Relaxed surfaces of IrRe6Os (Pmm2)

Miller indices refer to the conventional cell with roughly a = 4.4 Å, b = 5.5 Å, c = 4.8 Å. A slab's termination, or an adsorbate's site, needn't be the most stable one. Unless it was free, the lattice is the bulk crystal's, which may come from another functional.

A (100) slab (3 Ir, 3 Os and 18 Re atoms), relaxed in r2SCAN with the first 8 atoms held:
24
Lattice="4.7891 0 0 0 5.5175 0 0 0 25.4905" pbc="T T F"
Re 3.178 0 11.648
Re 0.808 1.394 11.648
Os 3.19 2.759 11.648
Re 0.808 4.123 11.648
Ir 0 0 13.842
Re 2.383 1.37 13.842
Re 0.022 2.759 13.842
Re 2.383 4.147 13.842
Re 3.182 0 7.311
Re 0.805 1.399 7.319
Os 3.19 2.759 7.289
Re 0.805 4.119 7.319
Ir 0.003 0 9.396
Re 2.379 1.37 9.388
Re 0.025 2.759 9.39
Re 2.379 4.147 9.388
Re 3.175 0 16.102
Re 0.811 1.4 16.109
Os 3.184 2.759 16.098
Re 0.811 4.118 16.109
Ir 0.005 0 18.217
Re 2.386 1.359 18.158
Re 0.006 2.759 18.169
Re 2.386 4.158 18.158

A (001) slab (3 Ir, 3 Os and 18 Re atoms), relaxed in r2SCAN with the first 8 atoms held:
24
Lattice="4.3882 0 0 0 5.5175 0 0 0 27.2887" pbc="T T F"
Ir 0 0 12.049
Re 0 2.759 12.071
Re 2.194 1.394 12.858
Re 2.194 4.123 12.858
Re 0 1.37 14.432
Re 0 4.147 14.432
Re 2.194 0 15.228
Os 2.194 2.759 15.24
Ir 0 0 7.353
Re 0 2.759 7.399
Re 2.194 1.42 8.076
Re 2.194 4.098 8.076
Re 0 1.388 9.64
Re 0 4.13 9.64
Re 2.194 0 10.431
Os 2.194 2.759 10.431
Ir 0 0 16.855
Re 0 2.759 16.882
Re 2.194 1.39 17.649
Re 2.194 4.127 17.649
Re 0 1.375 19.209
Re 0 4.143 19.209
Re 2.194 0 19.921
Os 2.194 2.759 19.919

A (021) slab (5 Ir, 5 Os and 30 Re atoms), relaxed in r2SCAN with the first 16 atoms held:
40
Lattice="4.3882 0 0 0 11.0538 0 0 0 24.8978" pbc="T T F"
Re 0 8.285 10.442
Ir 0 0 10.455
Re 0 2.749 10.457
Re 0 5.546 10.466
Re 2.194 2.754 12.042
Re 2.194 5.546 12.041
Os 2.194 8.291 12.048
Re 2.194 0.004 12.067
Re 0 1.381 12.832
Ir 0 4.149 12.846
Re 0 6.899 12.848
Re 0 9.696 12.857
Os 2.194 1.387 14.438
Re 2.194 6.904 14.432
Re 2.194 9.696 14.432
Re 2.194 4.154 14.458
Re 2.194 2.753 7.381
Re 2.194 5.547 7.401
Re 2.194 8.293 7.394
Os 2.194 11.044 7.362
Ir 0 6.917 8.042
Re 0 1.407 8.082
Re 0 4.121 8.085
Re 0 9.657 8.108
Re 2.194 1.427 9.631
Os 2.194 4.137 9.648
Re 2.194 9.636 9.641
Re 2.194 6.899 9.656
Re 0 5.547 15.239
Ir 0 8.306 15.24
Re 0 11.008 15.249
Re 0 2.824 15.269
Re 2.194 2.818 16.801
Os 2.194 5.525 16.83
Re 2.194 8.301 16.813
Re 2.194 11.016 16.825
Re 0 4.122 17.515
Re 0 6.88 17.49
Re 0 9.705 17.495
Ir 0 1.396 17.558

A (102) slab (5 Ir, 5 Os and 30 Re atoms), relaxed in r2SCAN with the first 8 atoms held:
40
Lattice="5.5175 0 0 0 9.998 0 0 0 23.3103" pbc="T T F"
Re 1.394 1.539 11.486
Re 4.123 1.539 11.486
Re 0 6.55 11.464
Os 2.759 6.544 11.474
Re 2.759 3.842 11.846
Ir 0 3.852 11.827
Re 1.37 8.857 11.817
Re 4.147 8.857 11.817
Os 2.759 8.872 7.329
Re 1.47 3.84 7.352
Re 4.048 3.84 7.352
Re 0 8.853 7.377
Re 1.388 1.195 7.688
Re 4.13 1.195 7.688
Ir 0 6.068 7.656
Re 2.759 6.211 7.713
Re 0 2.685 9.364
Os 2.759 2.67 9.407
Re 1.38 7.683 9.383
Re 4.138 7.683 9.383
Re 1.385 4.974 9.677
Re 4.133 4.974 9.677
Ir 0 9.987 9.693
Re 2.759 9.956 9.691
Re 0 0.417 13.624
Os 2.759 0.424 13.627
Re 1.396 5.417 13.625
Re 4.122 5.417 13.625
Re 1.364 2.712 13.915
Re 4.154 2.712 13.915
Ir 0 7.715 13.903
Re 2.759 7.716 13.949
Re 0 4.237 15.612
Os 2.759 4.304 15.622
Re 1.352 9.218 15.64
Re 4.165 9.218 15.64
Re 2.759 1.532 15.896
Re 1.408 6.543 15.93
Re 4.11 6.543 15.93
Ir 0 1.536 15.97
